Relaxed crystal structures

Ir4Si5 (P-4c2), relaxed in r2SCAN+rVV10:
{"group": "P-4c2", "cell": {"a": 5.465, "c": 17.806}, "sites": [["Ir", "2a", 0, 0, 0.25], ["Ir", "2c", 0, 0, 0], ["Ir", "4h", 0.5, 0.5, 0.1354], ["Ir", "4i", 0, 0.5, 0.0552], ["Ir", "4i", 0, 0.5, 0.3228], ["Si", "4e", 0.3269, 0.3269, 0.25], ["Si", "8j", 0.1443, 0.2129, 0.6413], ["Si", "8j", 0.1916, 0.3449, 0.4433]]}

Rh4Sn5 (P-4c2), relaxed in r2SCAN+rVV10:
{"group": "P-4c2", "cell": {"a": 5.997, "c": 19.52}, "sites": [["Rh", "2a", 0, 0, 0.25], ["Rh", "2c", 0, 0, 0], ["Rh", "4h", 0.5, 0.5, 0.1385], ["Rh", "4i", 0, 0.5, 0.0537], ["Rh", "4i", 0, 0.5, 0.325], ["Sn", "4e", 0.3146, 0.3146, 0.25], ["Sn", "8j", 0.1478, 0.2307, 0.6452], ["Sn", "8j", 0.206, 0.3372, 0.4447]]}

Ir4Sn5 (P-4c2), relaxed in r2SCAN+rVV10:
{"group": "P-4c2", "cell": {"a": 6.021, "c": 19.643}, "sites": [["Ir", "2a", 0, 0, 0.25], ["Ir", "2c", 0, 0, 0], ["Ir", "4h", 0.5, 0.5, 0.14], ["Ir", "4i", 0, 0.5, 0.0531], ["Ir", "4i", 0, 0.5, 0.3273], ["Sn", "4e", 0.3143, 0.3143, 0.25], ["Sn", "8j", 0.1456, 0.2308, 0.6451], ["Sn", "8j", 0.2062, 0.3384, 0.4447]]}

Rh4Ge5 (P-4c2), relaxed in r2SCAN+rVV10:
{"group": "P-4c2", "cell": {"a": 5.58, "c": 18.319}, "sites": [["Rh", "2a", 0, 0, 0.25], ["Rh", "2c", 0, 0, 0], ["Rh", "4h", 0.5, 0.5, 0.1353], ["Rh", "4i", 0, 0.5, 0.0557], ["Rh", "4i", 0, 0.5, 0.3221], ["Ge", "4e", 0.3226, 0.3226, 0.25], ["Ge", "8j", 0.1461, 0.2246, 0.6446], ["Ge", "8j", 0.1964, 0.3413, 0.4444]]}

RuGa2 (Fddd), relaxed in r2SCAN+rVV10:
{"group": "Fddd", "origin": 1, "cell": {"a": 8.15, "b": 4.71, "c": 8.665}, "sites": [["Ru", "8a", 0, 0, 0], ["Ga", "16e", 0.3308, 0, 0]]}
